Relaxed surfaces of Mn2AlSi (I4/mmm)

Miller indices refer to the conventional cell with roughly a = 3.8 Å, c = 7.0 Å. A slab's termination, or an adsorbate's site, needn't be the most stable one. Unless it was free, the lattice is the bulk crystal's, which may come from another functional.

A (112) slab (10 Al, 20 Mn and 10 Si atoms), relaxed in r2SCAN:
40
Lattice="5.3478 0 0 0 8.9732 0 0 0 22.8686" pbc="T T F"
Al 0 1.342 6.94
Al 0 5.829 6.94
Si 2.674 1.378 7.104
Mn 1.342 3.584 7.118
Mn 4.006 3.584 7.118
Si 2.674 5.865 7.104
Mn 1.342 8.071 7.118
Mn 4.006 8.071 7.118
Mn 1.331 1.975 9.308
Mn 4.017 1.975 9.308
Si 0 4.232 9.274
Al 2.674 4.229 9.281
Mn 1.331 6.461 9.308
Mn 4.017 6.461 9.308
Si 0 8.719 9.274
Al 2.674 8.716 9.281
Mn 1.335 0.355 11.434
Mn 4.013 0.355 11.434
Al 0 2.599 11.434
Si 2.674 2.599 11.434
Mn 1.335 4.842 11.434
Mn 4.013 4.842 11.434
Al 0 7.085 11.434
Si 2.674 7.085 11.434
Si 0 0.966 13.595
Al 2.674 0.969 13.588
Mn 1.331 3.223 13.561
Mn 4.017 3.223 13.561
Si 0 5.452 13.595
Al 2.674 5.455 13.588
Mn 1.331 7.71 13.561
Mn 4.017 7.71 13.561
Mn 1.342 1.613 15.75
Mn 4.006 1.613 15.75
Si 2.674 3.819 15.764
Mn 1.342 6.1 15.75
Mn 4.006 6.1 15.75
Si 2.674 8.306 15.764
Al 0 3.856 15.929
Al 0 8.342 15.929

A (100) slab (6 Al, 12 Mn and 6 Si atoms), relaxed in r2SCAN:
24
Lattice="3.7815 0 0 0 7.2055 0 0 0 23.7337" pbc="T T F"
Al 0 0.001 6.971
Mn 1.891 1.907 6.968
Mn 1.891 5.299 6.969
Si 0 3.603 7.133
Si 1.891 0 8.941
Mn 0 1.758 9
Al 1.891 3.603 9.009
Mn 0 5.447 9.001
Al 0 0 10.912
Mn 1.891 1.803 10.916
Si 0 3.603 10.916
Mn 1.891 5.402 10.916
Si 1.891 0 12.817
Mn 0 1.799 12.818
Al 1.891 3.603 12.822
Mn 0 5.406 12.818
Al 0 0 14.725
Mn 1.891 1.844 14.733
Mn 1.891 5.361 14.733
Si 0 3.602 14.792
Si 1.891 -0.001 16.601
Mn 0 1.696 16.766
Al 1.891 3.602 16.763
Mn 0 5.509 16.765

A (114) slab (14 Al, 28 Mn and 14 Si atoms), relaxed in r2SCAN:
56
Lattice="5.3478 0 0 0 12.8963 0 0 0 24.7378" pbc="T T F"
Mn 1.335 11.044 7.259
Mn 4.013 11.044 7.259
Al 0 0.297 7.674
Si 2.674 0.209 7.948
Al 2.674 6.577 7.89
Si 0 6.734 7.972
Mn 1.335 2.214 8.696
Mn 4.013 2.214 8.696
Mn 1.342 8.644 8.715
Mn 4.006 8.644 8.715
Al 0 4.374 9.058
Si 2.674 4.294 9.336
Si 0 10.743 9.437
Al 2.674 10.733 9.434
Mn 1.326 12.817 10.143
Mn 4.021 12.817 10.143
Mn 1.336 6.389 10.164
Mn 4.012 6.389 10.164
Si 0 2.018 10.875
Al 2.674 2.012 10.888
Al 0 8.481 10.925
Si 2.674 8.488 10.924
Mn 1.324 4.127 11.556
Mn 4.024 4.127 11.556
Mn 1.336 10.579 11.648
Mn 4.012 10.579 11.648
Si 0 6.244 12.369
Al 2.674 6.244 12.369
Al 0 12.692 12.369
Si 2.674 12.692 12.369
Mn 1.336 1.908 13.091
Mn 4.012 1.908 13.091
Mn 1.324 8.361 13.183
Mn 4.023 8.361 13.183
Al 0 4.007 13.813
Si 2.674 3.999 13.814
Al 2.674 10.475 13.85
Si 0 10.47 13.863
Mn 1.336 6.099 14.575
Mn 4.012 6.099 14.575
Mn 1.326 12.566 14.595
Mn 4.021 12.566 14.595
Si 0 1.744 15.302
Al 2.674 1.755 15.304
Si 2.674 8.193 15.402
Al 0 8.113 15.68
Mn 1.342 3.844 16.023
Mn 4.006 3.844 16.023
Mn 1.335 10.273 16.042
Mn 4.013 10.273 16.042
Si 0 5.753 16.767
Al 2.674 5.91 16.848
Si 2.674 12.277 16.791
Al 0 12.19 17.064
Mn 1.335 1.444 17.48
Mn 4.013 1.444 17.48

A (213) slab (16 Al, 32 Mn and 16 Si atoms, net moment 1.7 μB), relaxed in r2SCAN:
64
Lattice="8.4557 0 0 -1.6911 8.8124 0 0 0 25.3421" pbc="T T F"
Al 6.646 8.771 7.099
Mn 0.798 2.398 7.4
Mn -0.109 6.691 7.533
Si 2.47 0.319 7.805
Si 1.716 4.793 7.82
Mn 2.496 7.234 8.118
Al 5.144 0.872 8.243
Mn 3.373 2.811 8.166
Al 4.231 5.287 8.33
Mn 5.899 3.316 8.862
Mn 5.071 7.7 8.856
Si 7.596 1.395 9.161
Si 6.713 5.758 9.227
Mn -0.02 3.894 9.523
Mn -0.875 8.227 9.611
Al 1.656 1.883 9.895
Al 0.854 6.298 9.922
Mn 1.682 8.781 10.227
Mn 2.516 4.334 10.283
Si 4.212 2.391 10.591
Si 3.379 6.811 10.569
Mn 5.903 0.483 10.891
Mn 5.044 4.865 10.939
Al 6.768 2.92 11.285
Al 5.893 7.308 11.295
Mn -0.017 0.954 11.638
Mn -0.844 5.372 11.628
Si 0.845 3.404 11.987
Si -0.004 7.812 11.98
Mn 2.529 1.452 12.332
Mn 1.699 5.864 12.324
Al 2.542 8.308 12.648
Al 3.376 3.887 12.694
Mn 5.081 1.93 13.01
Mn 4.22 6.331 13.018
Si 5.923 4.383 13.362
Si 5.074 8.791 13.355
Mn 7.627 2.429 13.704
Mn 6.763 6.823 13.714
Al 0.026 4.887 14.047
Al 0.842 0.463 14.057
Mn 0.875 7.33 14.403
Mn 1.707 2.899 14.451
Si 3.398 0.992 14.751
Si 2.54 5.384 14.773
Mn 4.237 3.415 15.115
Mn 3.403 7.861 15.059
Al 5.954 1.499 15.447
Al 5.065 5.897 15.42
Mn 6.794 3.968 15.732
Mn 5.939 8.301 15.819
Si -0.794 6.437 16.115
Si 0.014 1.988 16.181
Mn 1.711 0.067 16.48
Mn 0.848 4.495 16.486
Al 1.688 6.908 17.012
Al 2.466 2.511 17.099
Mn 4.238 0.571 17.176
Mn 3.423 4.961 17.224
Si 5.14 3.063 17.537
Si 4.203 7.402 17.522
Mn 6.028 5.504 17.809
Mn 6.812 0.985 17.942
Al 7.728 3.424 18.243

A (213) slab (16 Al, 32 Mn and 16 Si atoms), relaxed in r2SCAN with the first 24 atoms held:
64
Lattice="8.4557 0 0 -1.6911 8.8124 0 0 0 24.9964" pbc="T T F"
Si 3.382 0.949 10.597
Si 2.537 5.355 10.597
Mn 4.228 3.395 10.943
Mn 3.382 7.801 10.943
Al 5.919 1.435 11.288
Al 5.073 5.842 11.288
Mn 6.765 3.882 11.634
Mn 5.919 8.288 11.634
Si 0 1.922 11.98
Si -0.846 6.328 11.98
Mn 0.846 4.369 12.325
Mn 0 8.775 12.325
Al 2.537 2.409 12.671
Al 1.691 6.815 12.671
Mn 4.228 0.449 13.017
Mn 3.382 4.856 13.017
Si 5.073 2.896 13.362
Si 4.228 7.302 13.362
Mn 6.765 0.936 13.708
Mn 5.919 5.342 13.708
Al 7.61 3.383 14.054
Al 6.765 7.789 14.054
Mn 0.846 1.423 14.399
Mn 0 5.829 14.399
Al 6.582 2.924 7.118
Al 5.737 7.331 7.118
Mn -0.088 0.946 7.433
Mn -0.934 5.353 7.433
Si 0.813 3.313 7.796
Si -0.032 7.719 7.796
Mn 2.549 1.334 8.122
Mn 1.703 5.74 8.122
Al 3.482 3.805 8.272
Al 2.636 8.211 8.272
Mn 5.068 1.818 8.896
Mn 4.223 6.224 8.896
Si 5.909 4.312 9.211
Si 5.063 8.718 9.211
Mn 7.595 2.359 9.601
Mn 6.749 6.766 9.601
Al 0.842 0.406 9.886
Al -0.004 4.812 9.886
Mn 1.705 2.88 10.24
Mn 0.859 7.286 10.24
Si 1.691 3.899 14.763
Si 0.846 8.306 14.763
Mn 3.394 1.933 15.076
Mn 2.548 6.339 15.076
Al 4.233 4.388 15.407
Al 3.388 8.794 15.407
Mn 5.935 2.391 15.831
Mn 5.089 6.797 15.831
Si 7.651 0.49 16.143
Si 6.805 4.896 16.143
Mn -0.001 2.937 16.512
Mn -0.847 7.343 16.512
Al 1.688 0.985 17.008
Al 0.842 5.391 17.008
Mn 2.566 3.461 17.19
Mn 1.721 7.867 17.19
Si 4.216 1.553 17.53
Si 3.37 5.96 17.53
Mn 5.098 4.029 17.822
Mn 4.252 8.435 17.822

A (102) slab (8 Al, 16 Mn and 8 Si atoms, net moment 1.5 μB), relaxed in r2SCAN:
32
Lattice="3.7815 0 0 0 10.4459 0 0 0 23.4095" pbc="T T F"
Al 0 0.131 6.997
Mn 0 2.829 7.002
Mn 0 7.959 7.168
Si 0 5.449 7.254
Al 1.891 4.022 8.357
Si 1.891 9.198 8.365
Mn 1.891 1.414 8.456
Mn 1.891 6.59 8.546
Mn 0 10.368 9.683
Si 0 2.551 9.752
Mn 0 5.157 9.818
Al 0 7.756 9.789
Al 1.891 1.125 11.034
Mn 1.891 3.714 11.014
Mn 1.891 8.95 11.003
Si 1.891 6.341 11.12
Si 0 10.192 12.29
Mn 0 2.373 12.395
Al 0 4.961 12.375
Mn 0 7.582 12.407
Mn 1.891 0.929 13.592
Al 1.891 8.776 13.62
Si 1.891 3.536 13.658
Mn 1.891 6.164 13.726
Mn 0 9.943 14.864
Mn 0 4.673 14.953
Si 0 7.334 15.045
Al 0 2.064 15.052
Si 1.891 0.637 16.156
Mn 1.891 8.573 16.242
Mn 1.891 3.257 16.408
Al 1.891 5.955 16.412

A (114) slab (14 Al, 28 Mn and 14 Si atoms), relaxed in r2SCAN with the first 24 atoms held:
56
Lattice="5.3478 0 0 0 12.8963 0 0 0 23.9908" pbc="T T F"
Si 0 1.808 10.128
Al 2.674 1.808 10.128
Al 0 8.256 10.128
Si 2.674 8.256 10.128
Mn 1.337 3.923 10.875
Mn 4.011 3.923 10.875
Mn 1.337 10.372 10.875
Mn 4.011 10.372 10.875
Si 0 6.039 11.622
Al 2.674 6.039 11.622
Al 0 12.487 11.622
Si 2.674 12.487 11.622
Mn 1.337 1.706 12.369
Mn 4.011 1.706 12.369
Mn 1.337 8.154 12.369
Mn 4.011 8.154 12.369
Al 0 3.821 13.116
Si 2.674 3.821 13.116
Si 0 10.269 13.116
Al 2.674 10.269 13.116
Mn 1.337 5.936 13.863
Mn 4.011 5.936 13.863
Mn 1.337 12.385 13.863
Mn 4.011 12.385 13.863
Si 2.674 0.076 7.239
Al 2.674 6.374 7.164
Si 0 6.524 7.239
Al 0 12.822 7.164
Mn 1.327 2.004 7.947
Mn 4.02 2.004 7.947
Mn 1.346 8.452 7.947
Mn 4.001 8.452 7.947
Al 0 4.166 8.342
Al 2.674 10.614 8.342
Si 2.674 4.083 8.621
Si 0 10.531 8.621
Mn 1.337 6.158 9.44
Mn 4.011 6.158 9.44
Mn 1.337 12.606 9.44
Mn 4.011 12.606 9.44
Si 0 1.561 14.596
Al 2.674 1.57 14.595
Al 0 8.019 14.595
Si 2.674 8.009 14.596
Mn 1.335 3.664 15.294
Mn 4.013 3.664 15.294
Mn 1.339 10.112 15.294
Mn 4.009 10.112 15.294
Si 0 5.658 16.065
Si 2.674 12.106 16.065
Al 2.674 5.572 16.336
Al 0 12.02 16.336
Mn 1.337 1.278 16.784
Mn 4.011 1.278 16.784
Mn 1.337 7.726 16.784
Mn 4.011 7.726 16.784
